Relaxed structures from a DFT study of Cl on Se's site in free-standing monolayer WSe2 (2H) under 2% biaxial tension

They can include metastable forms and reference structures, such as a clean host or a free molecule. Learned potentials proposed many of the starting structures, and made any amorphous part.

A slab (ClSe71W36, net moment 1 μB), relaxed in rev-vdW-DF2:
108
Lattice="20.2228 0 0 -10.1114 17.5135 0 0 0 19" pbc="T T F"
Se 0 1.946 7.846
Se 6.742 1.95 7.849
Se 10.112 1.948 7.849
Se 3.376 1.957 7.836
Se 16.848 1.957 7.838
Se -1.697 4.863 7.837
Se 1.697 4.863 7.837
Se 8.428 4.868 7.849
Se 11.796 4.868 7.85
Se -3.374 7.782 7.85
Se -0.001 7.779 7.847
Se 3.374 7.782 7.849
Se 6.744 7.784 7.849
Se 13.479 7.784 7.85
Se -5.057 10.701 7.849
Se -1.686 10.701 7.846
Se 1.686 10.701 7.846
Se 5.058 10.702 7.848
Se 8.428 10.701 7.85
Se -3.372 13.621 7.846
Se 0 13.621 7.846
Se 3.372 13.622 7.846
Se 6.745 13.619 7.85
Se -8.433 16.531 7.838
Se -5.06 16.543 7.847
Se -1.686 16.542 7.846
Se 1.686 16.542 7.846
Se 5.06 16.543 7.848
Se 8.432 16.532 7.838
Se 13.482 1.95 7.85
Se 5.06 4.868 7.85
Se 15.163 4.868 7.852
Se 10.112 7.784 7.851
Se 11.796 10.7 7.85
Se -6.744 13.619 7.85
Se 10.112 13.617 7.852
W 3.356 0.01 9.495
W 6.739 0.001 9.501
W 10.111 0.001 9.503
W 13.483 0.001 9.502
W 16.867 0.01 9.496
W 1.705 2.93 9.484
W 5.054 2.922 9.506
W 8.427 2.923 9.505
W 11.796 2.923 9.505
W 15.17 2.921 9.508
W 18.518 2.929 9.485
W -0.001 5.82 9.494
W 3.372 5.835 9.506
W 6.744 5.84 9.507
W 10.111 5.839 9.507
W 13.479 5.84 9.508
W 16.852 5.835 9.507
W -1.686 8.754 9.501
W 1.686 8.755 9.501
W 5.059 8.756 9.505
W 8.427 8.756 9.507
W 11.796 8.756 9.508
W 15.163 8.756 9.506
W -3.371 11.675 9.503
W 0 11.673 9.501
W 3.371 11.675 9.503
W 6.743 11.673 9.505
W 10.111 11.672 9.508
W 13.48 11.672 9.506
W -5.057 14.595 9.502
W -1.687 14.595 9.501
W 1.687 14.596 9.501
W 5.058 14.595 9.502
W 8.429 14.595 9.508
W 11.794 14.595 9.508
W 10.112 17.492 9.484
Cl 0.002 1.947 11.023
Se 3.367 1.948 11.156
Se 6.742 1.946 11.158
Se 10.111 1.946 11.16
Se 13.48 1.946 11.159
Se 16.857 1.948 11.157
Se -1.684 4.86 11.156
Se 1.685 4.86 11.155
Se 5.059 4.867 11.162
Se 8.427 4.865 11.163
Se 11.795 4.866 11.164
Se 15.164 4.867 11.163
Se -3.371 7.785 11.16
Se 0 7.773 11.15
Se 3.371 7.785 11.158
Se 6.742 7.785 11.163
Se 10.111 7.784 11.164
Se 13.481 7.785 11.164
Se -5.055 10.703 11.16
Se -1.684 10.701 11.157
Se 1.685 10.701 11.157
Se 5.055 10.703 11.16
Se 8.426 10.701 11.164
Se 11.797 10.701 11.164
Se -6.74 13.621 11.159
Se -3.371 13.623 11.158
Se 0 13.621 11.156
Se 3.372 13.623 11.157
Se 6.74 13.621 11.16
Se 10.112 13.618 11.163
Se -8.429 16.544 11.155
Se -5.065 16.546 11.151
Se -1.687 16.541 11.157
Se 1.686 16.541 11.158
Se 5.065 16.546 11.152
Se 8.429 16.544 11.156
